Relaxed crystal structures

In4TeSe3 (P3m1), relaxed in r2SCAN+rVV10:
{"group": "P3m1", "cell": {"a": 4.093, "c": 17.141}, "sites": [["Se", "1c", "2/3", "1/3", 0.088], ["In", "1b", "1/3", "2/3", 0.1596], ["In", "1b", "1/3", "2/3", 0.3217], ["Te", "1c", "2/3", "1/3", 0.4089], ["Se", "1b", "1/3", "2/3", 0.6006], ["In", "1c", "2/3", "1/3", 0.6724], ["In", "1c", "2/3", "1/3", 0.8352], ["Se", "1b", "1/3", "2/3", 0.9065]]}

In4TeSe5 (P1), relaxed in r2SCAN+rVV10:
{"group": "P1", "cell": {"a": 7.219, "b": 7.163, "c": 7.195, "alpha": 99.76, "beta": 99.32, "gamma": 120.34}, "sites": [["In", "1a", 0.6055, 0.4305, 0.008], ["In", "1a", 0.4295, 0.6055, 0.5181], ["In", "1a", 0.2252, 0.7501, 1.0035], ["In", "1a", 0.7431, 0.2383, 0.5028], ["Te", "1a", 0.2312, 0.3922, 0.1099], ["Se", "1a", 0.428, 0.267, 0.6213], ["Se", "1a", 0.9637, 0.8158, 0.158], ["Se", "1a", 0.8111, 0.9717, 0.648], ["Se", "1a", 0.6386, 0.1096, 0.1144], ["Se", "1a", 0.1115, 0.6497, 0.6158]]}

In2TeSe2 (Cc), relaxed in r2SCAN+rVV10:
{"group": "Cc", "cell": {"a": 12.621, "b": 7.201, "c": 8.029, "beta": 120.46}, "sites": [["In", "4a", 0.333, 0.0702, 0], ["In", "4a", 0.6834, 0.0919, 0.0124], ["Se", "4a", 0.1254, 0.0826, 0.3783], ["Te", "4a", 0.48, 0.1427, 0.4018], ["Se", "4a", 0.8208, 0.0792, 0.3931]]}
